Relaxed surfaces of LaSrSiO3N (Pnma)

Miller indices refer to the conventional cell with roughly a = 7.3 Å, b = 5.4 Å, c = 9.6 Å. A slab's termination, or an adsorbate's site, needn't be the most stable one. Unless it was free, the lattice is the bulk crystal's, which may come from another functional.

A (001) slab (4 La, 4 N, 12 O, 4 Si and 4 Sr atoms), relaxed in RPBE:
28
Lattice="5.5249 0 0 0 7.4252 0 0 0 23.9933" pbc="T T F"
La 4.144 7.057 8.038
O 0.021 5.043 8.311
O 2.742 5.043 8.311
O 4.144 1.954 8.492
Sr 1.381 2.676 8.571
N 1.381 0.07 8.656
Si 1.381 5.798 8.865
Si 4.144 1.673 10.152
Sr 4.144 4.781 10.534
O 1.381 5.365 10.546
N 4.144 7.41 10.467
O 2.792 2.433 10.775
O 5.495 2.433 10.775
La 1.381 0.236 11.238
La 1.381 3.948 12.756
O 2.792 6.146 13.218
O 5.495 6.146 13.218
O 1.381 1.653 13.447
Sr 4.144 1.069 13.46
N 4.144 3.698 13.526
Si 4.144 5.385 13.841
Si 1.381 2.086 15.128
N 1.381 3.783 15.337
Sr 1.381 6.388 15.422
O 4.144 5.667 15.502
O 0.021 1.33 15.683
O 2.742 1.33 15.683
La 4.144 3.344 15.955

A (001) slab with H added as an adsorbate (1 H, 4 La, 4 N, 12 O, 4 Si and 4 Sr atoms, net moment 0.9 μB), relaxed in RPBE with the first 15 atoms held:
29
Lattice="5.5249 0 0 0 7.4252 0 0 0 23.9933" pbc="T T F"
La 4.144 7.057 6.788
O 0.021 5.043 7.061
O 2.742 5.043 7.061
O 4.144 1.954 7.242
Sr 1.381 2.676 7.321
N 1.381 0.07 7.406
Si 1.381 5.798 7.615
Si 4.144 1.673 8.902
N 4.144 7.41 9.217
Sr 4.144 4.781 9.284
O 1.381 5.365 9.296
O 2.792 2.433 9.525
O 5.495 2.433 9.525
La 1.381 0.236 9.988
La 1.381 3.948 11.506
O 2.778 6.022 12.062
O 5.48 5.997 12.061
Sr 4.129 0.963 12.234
O 1.358 1.622 12.18
N 4.095 3.554 12.376
Si 4.123 5.235 12.69
Si 1.357 1.879 13.846
N 1.34 3.594 14.144
O 4.12 5.488 14.35
O 0.005 1.16 14.42
O 2.714 1.172 14.424
Sr 1.365 6.292 14.434
La 4.123 3.19 14.883
H 1.363 3.752 15.187

A (001) slab with H2O added as an adsorbate (2 H, 4 La, 4 N, 13 O, 4 Si and 4 Sr atoms), relaxed in RPBE with the first 15 atoms held:
31
Lattice="5.5249 0 0 0 7.4252 0 0 0 23.9933" pbc="T T F"
La 4.144 7.057 6.788
O 0.021 5.043 7.061
O 2.742 5.043 7.061
O 4.144 1.954 7.242
Sr 1.381 2.676 7.321
N 1.381 0.07 7.406
Si 1.381 5.798 7.615
Si 4.144 1.673 8.902
N 4.144 7.41 9.217
Sr 4.144 4.781 9.284
O 1.381 5.365 9.296
O 2.792 2.433 9.525
O 5.495 2.433 9.525
La 1.381 0.236 9.988
La 1.381 3.948 11.506
O 2.825 6.122 11.921
O 5.522 6.142 12.015
Sr 4.157 1.06 12.197
O 1.328 1.635 12.191
N 4.189 3.685 12.29
Si 4.158 5.372 12.585
Si 1.359 2.069 13.859
N 1.504 3.756 14.063
Sr 1.475 6.333 14.237
O 4.069 5.66 14.252
O 2.7 1.267 14.407
O 5.498 1.395 14.454
La 4.008 3.33 14.724
H 4.736 6.448 15.83
H 5.435 0.334 16.037
O 5.428 6.845 16.409

A (001) slab with H2O added as an adsorbate (2 H, 4 La, 4 N, 13 O, 4 Si and 4 Sr atoms), relaxed in RPBE with the first 15 atoms held:
31
Lattice="5.5249 0 0 0 7.4252 0 0 0 23.9933" pbc="T T F"
La 4.144 7.057 6.788
O 0.021 5.043 7.061
O 2.742 5.043 7.061
O 4.144 1.954 7.242
Sr 1.381 2.676 7.321
N 1.381 0.07 7.406
Si 1.381 5.798 7.615
Si 4.144 1.673 8.902
N 4.144 7.41 9.217
Sr 4.144 4.781 9.284
O 1.381 5.365 9.296
O 2.792 2.433 9.525
O 5.495 2.433 9.525
La 1.381 0.236 9.988
La 1.381 3.948 11.506
O 5.476 6.139 11.912
O 2.769 6.144 11.954
Sr 4.127 1.07 12.242
O 1.44 1.648 12.235
N 4.117 3.698 12.286
Si 4.131 5.394 12.56
Si 1.384 2.101 13.9
N 1.297 3.794 14.09
O 4.165 5.707 14.212
Sr 1.325 6.352 14.223
O 0.025 1.332 14.44
O 2.751 1.4 14.526
La 4.228 3.411 14.717
H 2.544 0.518 16.026
O 2.212 7.257 16.681
H 1.495 0.291 17.147
